Relaxed structures from a DFT study of OCFO adsorbed on Cu(111)

They can include metastable forms and reference structures, such as a clean host or a free molecule. Learned potentials proposed many of the starting structures, and made any amorphous part.

A slab (CCu64FO2), relaxed in rev-vdW-DF2 with the first 32 atoms held:
68
Lattice="10.2041 0 0 -5.102 8.837 0 0 0 22.5" pbc="T T F"
Cu 1.276 0.736 6
Cu 3.826 0.736 6
Cu 6.378 0.736 6
Cu 8.929 0.736 6
Cu 0 2.946 6
Cu 2.551 2.946 6
Cu 5.102 2.946 6
Cu 7.653 2.946 6
Cu -1.276 5.155 6
Cu 1.275 5.155 6
Cu 3.826 5.155 6
Cu 6.378 5.155 6
Cu -2.551 7.364 6
Cu 0 7.364 6
Cu 2.551 7.364 6
Cu 5.102 7.364 6
Cu 0 0 8.083
Cu 2.551 0 8.083
Cu 5.102 0 8.083
Cu 7.653 0 8.083
Cu -1.276 2.209 8.083
Cu 1.275 2.209 8.083
Cu 3.826 2.209 8.083
Cu 6.378 2.209 8.083
Cu -2.551 4.418 8.083
Cu 0 4.418 8.083
Cu 2.551 4.418 8.083
Cu 5.102 4.418 8.083
Cu -3.827 6.628 8.083
Cu -1.276 6.628 8.083
Cu 1.276 6.628 8.083
Cu 3.826 6.628 8.083
Cu -0.029 1.492 10.143
Cu 2.524 1.493 10.144
Cu 1.246 3.704 10.134
Cu -2.578 5.907 10.139
Cu -0.029 5.907 10.139
Cu 2.52 5.907 10.139
Cu 5.071 5.907 10.137
Cu -3.856 8.119 10.145
Cu -1.303 8.119 10.141
Cu 1.246 8.118 10.135
Cu 3.795 8.118 10.14
Cu 5.072 1.511 10.169
Cu 7.623 1.51 10.168
Cu -1.326 3.692 10.173
Cu 3.817 3.692 10.172
Cu 6.348 3.685 10.195
Cu 3.775 0.739 12.189
Cu 6.343 0.719 12.166
Cu 8.911 0.738 12.188
Cu 1.242 0.754 12.205
Cu -0.01 2.967 12.188
Cu 2.492 2.967 12.187
Cu -1.299 5.202 12.188
Cu 1.24 5.18 12.198
Cu 3.78 5.202 12.187
Cu 6.343 5.224 12.165
Cu -2.585 7.393 12.206
Cu -0.035 7.384 12.202
Cu 2.515 7.383 12.201
Cu 5.065 7.392 12.205
Cu 5.039 2.966 12.3
Cu 7.651 2.966 12.3
O 5.205 2.997 14.304
O 7.483 2.962 14.303
C 6.344 2.984 14.825
F 6.345 2.996 16.177

A slab (CCu64FO2), relaxed in rev-vdW-DF2 with the first 32 atoms held:
68
Lattice="10.2041 0 0 -5.102 8.837 0 0 0 22.5" pbc="T T F"
Cu 1.276 0.736 6
Cu 3.826 0.736 6
Cu 6.378 0.736 6
Cu 8.929 0.736 6
Cu 0 2.946 6
Cu 2.551 2.946 6
Cu 5.102 2.946 6
Cu 7.653 2.946 6
Cu -1.276 5.155 6
Cu 1.275 5.155 6
Cu 3.826 5.155 6
Cu 6.378 5.155 6
Cu -2.551 7.364 6
Cu 0 7.364 6
Cu 2.551 7.364 6
Cu 5.102 7.364 6
Cu 0 0 8.083
Cu 2.551 0 8.083
Cu 5.102 0 8.083
Cu 7.653 0 8.083
Cu -1.276 2.209 8.083
Cu 1.275 2.209 8.083
Cu 3.826 2.209 8.083
Cu 6.378 2.209 8.083
Cu -2.551 4.418 8.083
Cu 0 4.418 8.083
Cu 2.551 4.418 8.083
Cu 5.102 4.418 8.083
Cu -3.827 6.628 8.083
Cu -1.276 6.628 8.083
Cu 1.276 6.628 8.083
Cu 3.826 6.628 8.083
Cu -0.03 1.491 10.145
Cu 2.523 1.491 10.141
Cu 5.072 1.49 10.135
Cu 7.621 1.491 10.14
Cu -1.305 3.701 10.143
Cu 1.248 3.702 10.143
Cu -0.03 5.913 10.134
Cu -3.854 8.116 10.139
Cu -1.305 8.116 10.139
Cu 1.244 8.116 10.139
Cu 3.795 8.116 10.137
Cu 3.796 3.72 10.169
Cu 6.347 3.719 10.168
Cu -2.602 5.901 10.174
Cu 2.541 5.901 10.172
Cu 5.072 5.894 10.196
Cu 1.241 0.765 12.206
Cu 3.791 0.755 12.202
Cu 6.341 0.755 12.201
Cu 8.891 0.764 12.205
Cu 2.498 2.948 12.189
Cu 5.066 2.927 12.165
Cu 7.635 2.947 12.187
Cu -0.035 2.963 12.205
Cu -1.287 5.176 12.188
Cu 1.216 5.176 12.187
Cu -2.575 7.41 12.188
Cu -0.036 7.389 12.198
Cu 2.504 7.411 12.188
Cu 5.067 7.433 12.166
Cu 3.762 5.175 12.3
Cu 6.374 5.175 12.301
O 3.925 5.192 14.304
O 6.203 5.161 14.304
C 5.064 5.178 14.826
F 5.064 5.182 16.178
